Relaxed structures from a DFT study of interstitial Cl in amorphous InGaZnO4 of low density (5.53 g/cm³)

They can include metastable forms and reference structures, such as a clean host or a free molecule. Learned potentials proposed many of the starting structures, and made any amorphous part.

A periodic cell (ClGa24In24O96Zn24, charge -1), relaxed in r2SCAN:
169
Lattice="13.2654 0 0 0 13.2654 0 0 0 13.2654" pbc="T T T"
In 7.565 1.822 0.043
Ga 2.821 1.671 0.248
O 11.409 3.06 0.199
Zn 10.409 9.542 0.637
Zn 13.168 2.276 0.707
O 5.566 4.07 0.935
O 6.694 8.695 0.864
O 8.742 10.759 1.006
O 6.3 0.437 1.064
O 3.577 8.508 1.157
O 4.172 11.941 1.248
O 1.915 0.388 1.288
O 8.002 5.723 1.252
Zn 10.006 5.973 1.251
In 10.046 12.454 1.259
Ga 2.318 11.825 1.356
In 5.017 9.927 1.527
O 3.199 2.788 1.637
Zn 3.737 4.617 1.593
Cl 1.181 5.957 1.559
O 12.143 12.534 1.72
Zn 10.251 3.062 1.834
Ga 7.572 7.422 1.809
O 9.421 7.834 1.75
O 8.186 2.748 1.864
Ga 7.118 4.257 1.856
O 11.235 9.829 2.346
O 10.266 1.266 2.533
Zn 2.786 7.339 2.498
Ga 5.411 13 2.507
O 0.174 2.166 2.639
O 10.698 4.767 2.593
O 1.416 11.032 2.72
Zn 8.074 10.747 2.844
O 3.983 5.849 3.023
Zn 12.708 10.902 2.97
O 6.176 11.213 2.986
In 2.306 1.599 3.061
Ga 10.19 8.634 3.236
In 12.103 0.71 3.328
O 9.184 12.295 3.297
O 6.635 7.352 3.402
O 3.903 10.049 3.538
O 3.93 0.333 3.575
In 8.461 1.028 3.691
O 6.702 4.525 3.679
O 6.462 0.556 3.977
Ga 5.516 5.99 3.962
O 11.248 7.404 4.104
O 8.737 9.384 4.063
Ga 2.054 9.935 4.123
Ga 11.028 5.563 4.175
O 2.176 8.055 4.155
Zn 0.024 3.226 4.444
O 12.206 12.308 4.513
O 1.9 2.797 4.644
O 0.061 9.773 4.579
Ga 5.255 10.666 4.572
O 8.994 2.718 4.894
Ga 8.04 4.292 4.938
Zn 7.39 8.313 4.908
Zn 10.236 11.864 4.915
O 9.348 5.636 5.013
Ga 4.975 0.471 5.126
O 11.935 1.942 5.097
O 12.474 4.867 5.118
O 4.896 6.251 5.67
In 2.954 6.992 5.686
In 12.103 8.5 5.666
O 5.928 9.391 5.679
O 2.085 10.962 5.733
O 4.936 12.011 5.833
O 9.435 0.203 5.852
Ga 10.355 1.864 5.944
O 10.888 10.391 5.94
In 13.232 11.332 6.056
O 4.55 1.901 6.156
In 2.969 3.34 6.311
O 2.038 5.22 6.367
O 7.205 4.461 6.535
O 0.275 7.285 6.535
Ga 0.205 5.484 6.562
O 7.637 7.364 6.622
Ga 9.251 6.512 6.686
O 10.576 7.749 7.051
In 3.603 10.803 7.119
O 2.971 8.463 7.199
Zn 5.898 5.671 7.292
O 1.485 2.393 7.448
Zn 8.55 0.404 7.592
O 7.173 1.816 7.631
In 6.397 8.806 7.644
O 12.917 9.835 7.606
Ga 5.463 2.43 7.723
O 9.8 5.114 7.734
Zn 1.057 8.568 7.742
In 10.046 9.66 7.658
O 10.016 2.128 7.757
O 4.516 4.075 7.752
O 12.997 12.453 7.887
In 8.399 3.53 8.004
O 8.068 9.996 7.977
O 12.972 4.833 8.239
In 1.217 0.538 8.341
O 2.761 12.315 8.254
O 5.516 7.106 8.65
O 4.819 9.902 8.606
Ga 0.693 3.395 8.835
Ga 12.629 10.996 9.043
O 4.8 1.47 9.122
In 3.502 7.889 9.195
O 7.969 12.853 9.229
In 11.055 5.452 9.306
O 10.822 10.633 9.325
Zn 11.078 2.111 9.437
O 7.199 4.27 9.426
Zn 3.776 4.624 9.445
O 13.043 1.884 9.465
O 1.467 8.598 9.604
Zn 7.927 10.882 9.615
Zn 6.286 0.461 9.706
O 2.15 3.42 9.941
Ga 3.218 12.396 10.036
O 2.702 6.138 10.114
O 2.101 0.563 10.317
O 11.733 7.198 10.279
O 11.079 3.776 10.489
O 5.024 12.333 10.497
O 10.211 0.885 10.627
Zn 3.693 2.015 10.578
O 9.221 6.108 10.567
Zn 6.199 7.421 10.556
O 6.982 9.256 10.636
In 0.557 7.058 10.697
In 5.054 10.208 10.793
O 2.984 10.747 10.818
O -0.001 11.013 10.765
Ga 7.871 4.904 10.977
O 4.399 8.227 11.114
Ga 8.733 13.218 11.141
Zn 0.657 1.549 11.207
O 4.353 3.797 11.197
Zn 10.485 10.528 11.194
O 8.655 11.364 11.344
Ga 1.433 10.05 11.474
O 7.024 0.635 11.597
O 0.309 5.208 11.555
Ga 10.331 7.176 11.59
O 6.484 5.978 11.692
In 2.233 4.501 11.813
O 9.756 8.84 12.142
Zn 11.839 4.53 12.198
O 1.351 8.345 12.21
O 3.985 1.056 12.304
Zn 10.857 1.588 12.301
O 7.383 3.622 12.267
Ga 5.544 4.539 12.412
O 12.712 0.844 12.526
In 7.718 9.85 12.636
O 1.457 2.667 12.682
In 3.225 7.526 12.688
In 5.374 12.815 12.653
O 5.762 10.757 12.757
O 10.967 6.115 12.914
O 11.103 11.185 12.873
O 3.643 5.532 13.019
In 12.902 12.123 12.982
O 9.294 0.552 13.082
O 1.44 11.175 13.095

A periodic cell (ClGa24In24O96Zn24, charge -1), relaxed in HSE06:
169
Lattice="13.2654 0 0 0 13.2654 0 0 0 13.2654" pbc="T T T"
In 7.571 1.812 0.049
Ga 2.819 1.675 0.248
O 11.415 3.054 0.212
Zn 10.41 9.543 0.632
Zn 13.173 2.278 0.712
O 5.561 4.11 0.921
O 6.705 8.735 0.879
O 8.747 10.769 0.997
O 6.277 0.45 1.055
O 3.591 8.504 1.147
O 7.99 5.754 1.228
O 1.933 0.394 1.303
Zn 10 5.984 1.253
O 4.168 11.931 1.252
In 10.036 12.451 1.272
Ga 2.318 11.832 1.367
In 5.01 9.933 1.525
O 3.194 2.796 1.63
Zn 3.73 4.633 1.571
Cl 1.128 5.997 1.614
O 12.116 12.542 1.731
O 8.193 2.787 1.812
Zn 10.235 3.06 1.844
Ga 7.121 4.28 1.829
Ga 7.574 7.443 1.805
O 9.421 7.844 1.753
O 11.25 9.818 2.341
Zn 2.779 7.341 2.498
Ga 5.421 13.004 2.506
O 10.244 1.27 2.583
O 0.174 2.134 2.648
O 10.683 4.778 2.599
O 1.422 11.024 2.724
Zn 8.074 10.741 2.838
O 3.988 5.854 3.009
Zn 12.714 10.89 2.985
O 6.176 11.224 2.982
In 2.321 1.613 3.056
Ga 10.2 8.635 3.232
In 12.088 0.706 3.342
O 9.199 12.276 3.307
O 6.641 7.353 3.395
O 3.913 10.057 3.532
O 3.951 0.356 3.565
O 6.723 4.543 3.66
In 8.486 0.979 3.779
Ga 5.519 5.993 3.94
O 6.477 0.556 3.982
O 8.744 9.378 4.049
O 11.248 7.415 4.119
Ga 2.069 9.935 4.128
Ga 11.043 5.573 4.171
O 2.209 8.064 4.17
Zn 0.028 3.213 4.438
O 12.227 12.307 4.525
O 1.906 2.774 4.65
O 0.07 9.771 4.599
Ga 5.258 10.675 4.566
O 8.991 2.722 4.909
Ga 8.051 4.304 4.923
Zn 7.391 8.319 4.902
Zn 10.261 11.856 4.928
O 9.371 5.63 5.024
Ga 4.982 0.481 5.119
O 11.936 1.933 5.107
O 12.481 4.859 5.106
O 4.894 6.253 5.644
In 2.961 6.983 5.689
In 12.1 8.507 5.68
O 5.941 9.414 5.676
O 2.106 10.95 5.741
O 9.434 0.217 5.84
O 4.932 12.021 5.82
Ga 10.36 1.88 5.952
O 10.885 10.381 5.959
In 13.26 11.326 6.057
O 4.54 1.895 6.157
In 2.961 3.328 6.311
O 2.038 5.211 6.342
O 7.229 4.502 6.521
Ga 0.207 5.475 6.55
O 0.25 7.271 6.533
O 7.648 7.385 6.62
Ga 9.25 6.515 6.687
O 10.566 7.761 7.051
In 3.618 10.828 7.124
O 2.981 8.425 7.209
Zn 5.886 5.682 7.265
O 1.499 2.376 7.454
Zn 8.534 0.433 7.594
O 7.172 1.843 7.569
In 6.388 8.815 7.63
O 12.949 9.838 7.592
Ga 5.461 2.424 7.718
O 4.514 4.066 7.741
Zn 1.062 8.541 7.732
In 10.029 9.653 7.661
O 10.009 2.136 7.757
O 9.794 5.131 7.753
O 13.022 12.44 7.881
In 8.397 3.544 7.974
O 8.063 9.98 7.996
O 12.97 4.808 8.217
In 1.218 0.532 8.343
O 2.769 12.325 8.254
O 5.519 7.124 8.638
O 4.824 9.922 8.592
Ga 0.689 3.38 8.825
Ga 12.635 10.98 9.03
O 4.821 1.483 9.133
In 3.49 7.859 9.195
O 7.96 12.864 9.229
In 11.059 5.442 9.309
O 10.834 10.609 9.313
Zn 11.075 2.11 9.446
O 7.222 4.21 9.432
Zn 3.777 4.603 9.445
O 13.044 1.87 9.455
O 1.462 8.547 9.592
Zn 7.907 10.893 9.616
Zn 6.279 0.452 9.736
O 2.136 3.411 9.941
Ga 3.212 12.389 10.036
O 2.716 6.116 10.101
O 2.098 0.555 10.307
O 11.726 7.176 10.283
O 11.117 3.78 10.486
O 5.011 12.325 10.506
O 10.193 0.902 10.643
Zn 3.688 2.005 10.582
O 9.223 6.081 10.579
Zn 6.187 7.429 10.554
In 0.541 7.07 10.717
O 6.96 9.273 10.658
In 5.035 10.204 10.793
O 2.971 10.748 10.822
O 13.263 10.995 10.751
Ga 7.867 4.886 10.966
O 4.379 8.229 11.104
Ga 8.733 13.215 11.147
Zn 0.658 1.541 11.204
O 4.334 3.789 11.213
Zn 10.49 10.514 11.19
O 8.666 11.364 11.335
Ga 1.424 10.072 11.498
O 7.029 0.616 11.618
O 0.318 5.235 11.576
Ga 10.32 7.168 11.588
O 6.468 5.954 11.653
In 2.223 4.503 11.794
O 9.749 8.834 12.134
Zn 11.84 4.538 12.21
O 1.355 8.362 12.205
O 3.97 1.037 12.307
Zn 10.861 1.573 12.322
O 7.366 3.601 12.255
Ga 5.562 4.508 12.391
O 12.718 0.831 12.529
In 7.71 9.875 12.635
O 1.458 2.665 12.678
In 3.217 7.535 12.686
O 5.752 10.767 12.749
In 5.364 12.814 12.659
O 10.959 6.121 12.914
O 11.109 11.181 12.871
O 3.574 5.548 13.014
In 12.885 12.128 13.014
O 9.296 0.545 13.102
O 1.42 11.195 13.108
